Relaxed surfaces of Mg4Te3Se (Pmm2)

Miller indices refer to the conventional cell with roughly a = 4.4 Å, b = 8.9 Å, c = 6.2 Å. A slab's termination, or an adsorbate's site, needn't be the most stable one. Unless it was free, the lattice is the bulk crystal's, which may come from another functional.

A (010) slab (8 Mg, 2 Se and 6 Te atoms), relaxed in r2SCAN+rVV10 with the first 8 atoms held:
16
Lattice="4.4101 0 0 0 6.1847 0 0 0 29.7053" pbc="T T F"
Se 2.205 4.586 11.58
Mg 0 5.927 11.58
Te 0 1.475 13.705
Mg 2.205 3.095 13.657
Te 2.205 4.551 16
Mg 0 6.178 16
Te 0 1.475 18.294
Mg 2.205 3.095 18.342
Te 2.205 4.369 6.863
Mg 0 5.794 7.453
Te 0 1.492 9.418
Mg 2.205 3.175 9.374
Se 2.205 4.592 20.444
Mg 0 6 20.585
Mg 2.205 2.675 22.111
Te 0 1.329 22.899

A (010) slab (16 Mg, 4 Se and 12 Te atoms), relaxed in r2SCAN+rVV10:
32
Lattice="4.4101 0 0 0 12.3694 0 0 0 31.9996" pbc="T T F"
Te 2.205 10.54 6.772
Mg 0 11.859 7.408
Te 0 7.387 9.022
Te 0 1.642 9.182
Mg 2.205 9.02 9.166
Mg 2.205 3.047 9.925
Se 2.205 10.772 11.27
Mg 0 6.183 11.419
Mg 0 12.131 11.394
Se 2.205 4.757 11.708
Mg 2.205 9.439 13.483
Te 0 1.515 13.577
Mg 2.205 3.19 13.748
Te 0 7.799 13.677
Te 2.205 10.844 15.91
Mg 0 0.131 15.993
Mg 0 6.316 16.007
Te 2.205 4.659 16.09
Te 0 1.615 18.323
Mg 2.205 9.375 18.252
Te 0 7.699 18.422
Mg 2.205 3.255 18.516
Se 2.205 10.941 20.292
Mg 0 5.947 20.605
Mg 0 12.368 20.581
Se 2.205 4.588 20.73
Mg 2.205 9.232 22.075
Mg 2.205 2.835 22.834
Te 0 7.827 22.818
Te 0 1.202 22.977
Mg 0 5.675 24.592
Te 2.205 4.355 25.227

A (100) slab (12 Mg, 3 Se and 9 Te atoms), relaxed in r2SCAN+rVV10 with the first 8 atoms held:
24
Lattice="6.1847 0 0 0 8.8398 0 0 0 25.3454" pbc="T T F"
Te 4.551 0 11.57
Mg 3.095 2.343 11.57
Se 4.586 4.42 11.57
Mg 3.095 6.497 11.57
Mg 6.178 0 13.775
Te 1.475 2.294 13.775
Mg 5.927 4.42 13.775
Te 1.475 6.545 13.775
Te 4.733 0 6.74
Se 4.69 4.42 7.104
Mg 3.462 2.286 7.461
Mg 3.462 6.554 7.461
Mg 6.048 0 9.185
Te 1.465 2.248 9.322
Mg 5.932 4.42 9.32
Te 1.465 6.592 9.322
Se 4.53 4.42 15.948
Te 4.539 0 16.019
Mg 3.009 2.33 16.141
Mg 3.009 6.509 16.141
Mg 0.174 4.42 17.705
Mg 0.392 0 17.833
Te 1.623 2.291 18.528
Te 1.623 6.549 18.528

A (122) slab (20 Mg, 5 Se and 15 Te atoms), relaxed in r2SCAN+rVV10 with the first 8 atoms held:
40
Lattice="10.7726 0 0 -3.5507 10.1875 0 0 0 23.3591" pbc="T T F"
Mg -0.148 3.94 11.554
Te 4.458 6.338 11.645
Te 0.847 1.39 11.729
Se 8.049 3.857 11.7
Mg 7.193 6.266 11.673
Mg 3.607 8.932 11.733
Te 0.868 8.964 11.675
Mg 3.582 1.402 11.805
Te 0.806 1.278 6.942
Te 0.82 8.709 6.896
Te 7.96 3.773 7.003
Se 4.296 6.287 7.187
Mg 3.392 0.928 7.633
Mg 3.404 8.559 7.647
Mg -0.195 3.683 7.679
Mg 6.725 6.075 7.668
Mg 0.05 0.132 9.345
Mg 3.418 5.18 9.298
Mg 0.061 7.603 9.314
Te 8.069 7.662 9.439
Te 8.058 0.082 9.468
Te 4.469 2.628 9.477
Mg 7.241 2.74 9.47
Se 0.832 5.142 9.479
Se 4.512 2.632 13.869
Mg 7.11 2.712 13.896
Te 0.856 5.154 13.856
Te 8.027 7.665 13.942
Te 8.036 0.091 13.98
Mg 3.623 5.057 14.006
Mg 0.031 0.136 14.107
Mg 0.018 7.781 14.09
Mg 3.356 1.183 15.609
Mg -0.24 3.445 15.675
Mg 6.913 6.057 15.839
Mg 3.313 8.614 15.8
Se 0.928 1.31 16.164
Te 7.931 3.626 16.388
Te 4.29 6.177 16.458
Te 0.73 8.976 16.474

A (010) slab (8 Mg, 2 Se and 6 Te atoms), relaxed in r2SCAN+rVV10 with the first 8 atoms held:
16
Lattice="4.4101 0 0 0 6.1847 0 0 0 29.9223" pbc="T T F"
Te 2.205 4.551 11.58
Mg 0 6.178 11.58
Te 0 1.475 13.874
Mg 2.205 3.095 13.922
Se 2.205 4.586 16
Mg 0 5.927 16
Te 0 1.475 18.125
Mg 2.205 3.095 18.077
Se 2.205 4.474 6.989
Mg 0 5.577 7.459
Mg 2.205 3.13 9.142
Te 0 1.478 9.229
Te 2.205 4.618 20.402
Mg 0 0.101 20.584
Mg 2.205 2.706 22.346
Te 0 1.334 23.058

A (010) slab (12 Mg, 3 Se and 9 Te atoms), relaxed in r2SCAN+rVV10 with the first 8 atoms held:
24
Lattice="4.4101 0 0 0 6.1847 0 0 0 38.5451" pbc="T T F"
Te 2.205 4.551 16
Mg 0 6.178 16
Te 0 1.475 18.294
Mg 2.205 3.095 18.342
Se 2.205 4.586 20.42
Mg 0 5.927 20.42
Te 0 1.475 22.545
Mg 2.205 3.095 22.497
Te 2.205 4.372 6.737
Mg 0 5.789 7.349
Mg 2.205 3.168 9.239
Te 0 1.491 9.313
Se 2.205 4.572 11.438
Mg 0 5.956 11.493
Mg 2.205 3.128 13.582
Te 0 1.475 13.666
Mg 0 0.042 24.925
Te 2.205 4.564 24.868
Mg 2.205 3.129 27.239
Te 0 1.451 27.31
Se 2.205 4.57 29.384
Mg 0 5.961 29.58
Mg 2.205 2.635 31.032
Te 0 1.315 31.87

A (100) slab (20 Mg, 5 Se and 15 Te atoms), relaxed in r2SCAN+rVV10 with the first 16 atoms held:
40
Lattice="6.1847 0 0 0 8.8398 0 0 0 34.1656" pbc="T T F"
Mg 6.178 0 13.775
Te 1.475 2.294 13.775
Mg 5.927 4.42 13.775
Te 1.475 6.545 13.775
Te 4.551 0 15.98
Mg 3.095 2.343 15.98
Se 4.586 4.42 15.98
Mg 3.095 6.497 15.98
Mg 6.178 0 18.185
Te 1.475 2.294 18.185
Mg 5.927 4.42 18.185
Te 1.475 6.545 18.185
Te 4.551 0 20.39
Mg 3.095 2.343 20.39
Se 4.586 4.42 20.39
Mg 3.095 6.497 20.39
Te 4.739 0 6.654
Se 4.723 4.42 7.062
Mg 3.486 2.289 7.407
Mg 3.486 6.551 7.407
Mg 6.091 0 9.074
Te 1.485 2.256 9.265
Mg 5.939 4.42 9.294
Te 1.485 6.584 9.265
Te 4.618 0 11.46
Mg 3.088 2.321 11.528
Se 4.591 4.42 11.54
Mg 3.088 6.519 11.528
Mg 6.176 0 22.629
Mg 5.96 4.42 22.587
Te 1.539 2.284 22.7
Te 1.539 6.555 22.7
Se 4.593 4.42 24.793
Te 4.589 0 24.907
Mg 3.081 2.338 25.053
Mg 3.081 6.502 25.053
Mg 0.235 4.42 26.555
Mg 0.463 0 26.702
Te 1.672 2.298 27.422
Te 1.672 6.542 27.422

A (122) slab (32 Mg, 8 Se and 24 Te atoms), relaxed in r2SCAN+rVV10 with the first 21 atoms held:
64
Lattice="10.7726 0 0 -3.5507 10.1875 0 0 0 29.9501" pbc="T T F"
Te 0.847 1.39 11.729
Mg 3.607 8.932 11.733
Mg 3.582 1.402 11.805
Mg 7.014 2.682 13.751
Te 0.847 5.079 13.842
Te 8.009 0.132 13.926
Se 4.438 2.598 13.897
Mg 3.582 5.007 13.87
Mg -0.004 7.673 13.93
Te 8.029 7.706 13.872
Mg -0.029 0.144 14.002
Mg 3.403 1.423 15.948
Te 8.009 3.821 16.039
Se 0.827 1.34 16.094
Mg -0.029 3.749 16.067
Te 4.418 6.447 16.069
Mg 7.158 6.415 16.127
Te 0.847 9.061 16.123
Mg 3.582 9.073 16.199
Mg 10.564 0.165 18.145
Te 4.398 2.562 18.236
Te 0.818 8.706 6.828
Te 0.781 1.261 6.92
Te 7.933 3.763 6.926
Se 4.264 6.277 7.132
Mg 3.374 0.913 7.594
Mg -0.23 3.666 7.645
Mg 6.69 6.058 7.621
Mg 3.393 8.552 7.624
Mg 3.376 5.156 9.228
Mg 0.042 7.58 9.232
Mg 0.043 0.132 9.337
Mg 7.208 2.721 9.382
Te 8.05 7.656 9.376
Te 8.05 0.072 9.454
Te 4.439 2.609 9.453
Se 0.791 5.117 9.456
Se 7.989 3.847 11.61
Mg -0.198 3.949 11.556
Te 4.423 6.298 11.572
Mg 7.187 6.297 11.634
Te 0.841 8.928 11.588
Mg 7.152 2.466 18.289
Mg 3.534 5.177 18.347
Se 7.982 0.033 18.366
Te 0.767 5.142 18.379
Mg -0.027 7.805 18.405
Te 7.98 7.763 18.394
Te 0.784 1.357 20.467
Se 0.892 9.027 20.484
Mg 3.554 1.268 20.595
Te 7.946 3.864 20.574
Te 4.412 6.479 20.62
Mg 3.489 9.1 20.566
Mg -0.068 3.972 20.792
Mg 7.18 6.524 20.778
Mg -0.264 7.581 22.232
Mg 6.92 9.841 22.301
Mg 3.23 4.811 22.435
Mg 6.833 2.258 22.477
Se -2.687 7.71 22.82
Te 4.322 10.025 23.046
Te 4.202 2.365 23.065
Te 0.659 5.2 23.152
